Relaxed surfaces of W2S8Cs3Tl (Pc)

Miller indices refer to the conventional cell with roughly a = 7.1 Å, b = 12.6 Å, c = 9.9 Å, beta = 90.3°. A slab's termination, or an adsorbate's site, needn't be the most stable one. Unless it was free, the lattice is the bulk crystal's, which may come from another functional.

A (010) slab (6 Cs, 16 S, 2 Tl and 4 W atoms), relaxed in r2SCAN+rVV10:
28
Lattice="7.1211 0 0 0.0272 9.8631 0 0 0 26.6526" pbc="T T F"
S 1.784 3.116 8.212
S 5.368 3.239 8.253
Tl 6.875 0.483 8.366
Cs 3.55 6.347 8.774
S 7.114 7.214 8.813
S 3.72 0.141 8.918
W 3.589 2.331 9.145
W 7.128 7.542 10.977
S 3.554 2.892 11.275
S 7.133 9.721 11.357
Cs 0.01 3.436 11.459
S 1.78 6.621 11.863
S 5.362 6.621 11.876
Cs 3.576 9.575 12.401
Cs 3.562 4.643 14.251
S 1.767 1.69 14.79
S 5.349 1.689 14.777
Cs 0.024 8.367 15.194
S 7.119 4.789 15.296
S 3.567 7.824 15.377
W 7.115 2.611 15.676
W 3.603 7.262 17.508
S 3.733 5.072 17.734
S 7.101 2.283 17.839
Cs 3.536 1.416 17.878
Tl 6.888 5.415 18.286
S 1.798 8.048 18.44
S 5.382 8.17 18.4

A (010) slab (6 Cs, 16 S, 2 Tl and 4 W atoms), relaxed in r2SCAN+rVV10:
28
Lattice="7.1211 0 0 0.0272 9.8631 0 0 0 27.0224" pbc="T T F"
Cs 3.556 4.599 8.124
S 1.765 1.711 8.594
S 5.342 1.713 8.58
S 7.117 4.826 9.202
S 3.575 7.834 9.23
Cs 0.029 8.49 9.316
W 7.111 2.625 9.475
W 3.596 7.275 11.356
S 7.099 2.195 11.63
S 3.672 5.091 11.617
Cs 3.531 1.468 11.742
Tl 6.962 5.201 12.32
S 1.812 8.074 12.334
S 5.366 8.143 12.31
Tl 6.949 0.269 14.703
S 1.799 3.143 14.688
S 5.352 3.211 14.713
Cs 3.545 6.4 15.28
S 3.659 0.159 15.405
S 7.112 7.127 15.393
W 3.582 2.343 15.667
W 7.125 7.556 17.548
Cs 0.015 3.558 17.707
S 3.561 2.903 17.792
S 7.131 9.758 17.82
S 1.779 6.643 18.428
S 5.356 6.644 18.442
Cs 3.57 9.531 18.898

A (010) slab (12 Cs, 32 S, 4 Tl and 8 W atoms), relaxed in r2SCAN+rVV10 with the first 30 atoms held:
56
Lattice="7.1211 0 0 0.0272 9.8631 0 0 0 39.2562" pbc="T T F"
Cs 3.565 9.567 12.346
Cs 3.551 4.636 14.307
S 1.756 1.669 14.707
S 5.337 1.67 14.695
Cs 0.026 8.341 15.206
S 7.109 4.755 15.293
S 3.574 7.859 15.375
W 7.104 2.571 15.611
W 3.611 7.337 17.506
S 7.092 2.181 17.767
S 3.695 5.154 17.794
Cs 3.526 1.511 17.861
Tl 6.94 5.233 18.432
S 5.4 8.217 18.409
S 1.822 8.145 18.463
Tl 6.926 0.302 20.825
S 1.808 3.213 20.794
S 5.386 3.286 20.847
Cs 3.54 6.443 21.395
S 3.682 0.222 21.462
S 7.105 7.112 21.489
W 3.597 2.405 21.75
W 7.117 7.502 23.645
S 3.56 2.928 23.881
S 7.123 9.686 23.963
Cs 0.013 3.409 24.05
S 1.77 6.601 24.549
S 5.351 6.602 24.562
Cs 3.565 9.567 24.949
Cs 3.551 4.636 26.911
S 1.782 3.138 8.21
S 5.369 3.252 8.252
Tl 6.868 0.482 8.385
Cs 3.541 6.357 8.782
S 7.105 7.205 8.827
S 3.712 0.158 8.899
W 3.586 2.349 9.139
W 7.117 7.528 10.991
S 3.551 2.902 11.271
S 7.121 9.707 11.366
Cs 7.128 3.427 11.457
S 1.769 6.609 11.88
S 5.35 6.607 11.89
S 1.756 1.677 27.376
S 5.337 1.675 27.367
Cs 7.142 8.358 27.8
S 7.107 4.776 27.89
S 3.564 7.834 27.985
W 7.104 2.596 28.266
W 3.6 7.28 30.117
S 7.091 2.273 30.429
S 3.726 5.089 30.358
Cs 3.527 1.425 30.475
Tl 6.882 5.414 30.871
S 1.795 8.07 31.046
S 5.383 8.184 31.004
